Relaxed structures: P63/mmc Zr2InN(0001) on Fm-3m PrH2(111)

4 cells of Zr2InN(0001) on 3 of PrH2(111), with [2-1-10] along [1-21]; the film is strained by +3.3% and +3.3% in the plane and −2.5% along its normal. The learned potential PET-MAD placed the film on the substrate, for up to three pairs of terminations. DFT then relaxed up to 6 Å on each side of the interface, with the rest of the substrate held and the rest of the film rigid, and the same atoms of each slab alone.

The strained slab of P63/mmc Zr2InN(0001) alone (8 In, 8 N and 16 Zr atoms), relaxed in r2SCAN+rVV10:
32
Lattice="0 6.787 0 -5.8777 -3.3935 0 0 0 25.6" pbc="T T F"
Zr -5.198 0.337 6.777
Zr -2.259 2.033 6.777
Zr -5.198 3.73 6.777
Zr -2.259 5.427 6.777
N -4.215 -1.353 7.974
N -1.276 0.343 7.974
N -4.215 2.04 7.974
N -1.276 3.737 7.974
Zr -3.235 0.345 9.151
Zr -0.296 2.042 9.151
Zr -3.235 3.738 9.151
Zr -0.296 5.435 9.151
In -5.195 0.343 11.585
In -2.256 2.04 11.585
In -5.195 3.736 11.585
In -2.256 5.433 11.585
Zr -3.237 0.346 14.009
Zr -0.298 2.042 14.009
Zr -3.237 3.739 14.009
Zr -0.298 5.436 14.009
N -4.218 -1.351 15.219
N -1.279 0.345 15.219
N -4.218 2.042 15.219
N -1.279 3.739 15.219
Zr -5.2 0.344 16.399
Zr -2.261 2.041 16.399
Zr -5.2 3.738 16.399
Zr -2.261 5.435 16.399
In -3.231 0.341 18.85
In -0.292 2.038 18.85
In -3.231 3.734 18.85
In -0.292 5.431 18.85

The interface (24 H, 8 In, 8 N, 12 Pr and 16 Zr atoms), relaxed in r2SCAN+rVV10:
68
Lattice="0 6.787 0 -5.8777 -3.3935 0 0 0 40.32" pbc="T T F"
H -1.964 -1.132 7.351
H -3.923 2.262 7.351
H -0.004 2.262 7.351
Pr -3.921 -0.003 8.294
Pr -1.962 3.391 8.294
Pr -0.003 6.784 8.294
H -3.927 -2.266 9.069
H -1.968 1.128 9.069
H -0.009 4.521 9.069
H -3.919 0.001 10.636
H -0.001 0.001 10.636
H -1.96 3.395 10.636
Pr -1.959 1.13 11.516
Pr -3.918 4.524 11.516
Pr 0 4.524 11.516
H -1.959 -1.131 12.374
H -3.918 2.262 12.374
H 0 2.262 12.374
H -3.924 -2.263 13.94
H -1.964 1.13 13.93
H -0.004 4.525 13.944
Pr -1.972 -1.127 14.704
Pr -3.915 2.266 14.704
Pr -0.006 2.253 14.704
H -3.942 -0.004 15.581
H -5.87 3.377 15.583
H -1.957 3.41 15.583
H -5.79 -1.156 17.115
H -3.953 2.356 17.117
H -2.035 5.58 17.113
H -1.966 1.129 17.222
H -0.006 4.524 17.621
Pr -3.857 0.019 17.994
Pr -0.066 0.045 17.998
Pr -1.976 3.321 17.997
H -3.926 -2.267 18.199
In -5.295 -0.663 20.798
In -1.988 1.141 20.755
In -4.635 2.562 20.808
In -1.857 4.918 20.796
Zr -3.008 -0.532 23.247
Zr -0.018 1.069 23.246
Zr -2.896 2.861 23.249
Zr -0.012 4.524 23.317
N -3.934 -2.261 24.433
N -1.027 -0.571 24.455
N -3.92 1.164 24.453
N -0.972 2.804 24.454
Zr -4.913 -0.565 25.639
Zr -1.974 1.132 25.639
Zr -4.913 2.828 25.639
Zr -1.974 4.525 25.639
In -2.949 -0.564 28.059
In -0.01 1.133 28.059
In -2.949 2.83 28.059
In -0.01 4.527 28.059
Zr -4.905 -0.571 30.491
Zr -1.966 1.126 30.491
Zr -4.905 2.823 30.491
Zr -1.966 4.519 30.491
N -3.925 1.126 31.64
N -0.986 2.823 31.64
N -3.925 4.52 31.64
N -0.986 6.216 31.64
Zr -2.945 -0.573 32.895
Zr -0.006 1.124 32.895
Zr -2.945 2.82 32.895
Zr -0.006 4.517 32.895

The strained slab of P63/mmc Zr2InN(0001) alone (8 In, 8 N and 16 Zr atoms), relaxed in r2SCAN+rVV10:
32
Lattice="0 6.787 0 -5.8777 -3.3935 0 0 0 25.6" pbc="T T F"
In -4.913 -0.565 6.767
In -1.974 1.131 6.767
In -4.913 2.828 6.767
In -1.974 4.525 6.767
Zr -2.958 -0.561 9.214
Zr -0.019 1.136 9.214
Zr -2.958 2.832 9.214
Zr -0.019 4.529 9.214
N -3.937 -2.257 10.423
N -0.998 -0.56 10.423
N -3.937 1.136 10.423
N -0.998 2.833 10.423
Zr -4.917 -0.56 11.592
Zr -1.978 1.137 11.592
Zr -4.917 2.833 11.592
Zr -1.978 4.53 11.592
In -2.953 -0.559 14.013
In -0.014 1.138 14.013
In -2.953 2.835 14.013
In -0.014 4.532 14.013
Zr -4.909 -0.566 16.445
Zr -1.97 1.131 16.445
Zr -4.909 2.827 16.445
Zr -1.97 4.524 16.445
N -3.928 -2.262 17.594
N -0.99 -0.566 17.594
N -3.928 1.131 17.594
N -0.99 2.828 17.594
Zr -2.949 -0.568 18.849
Zr -0.01 1.129 18.849
Zr -2.949 2.825 18.849
Zr -0.01 4.522 18.849
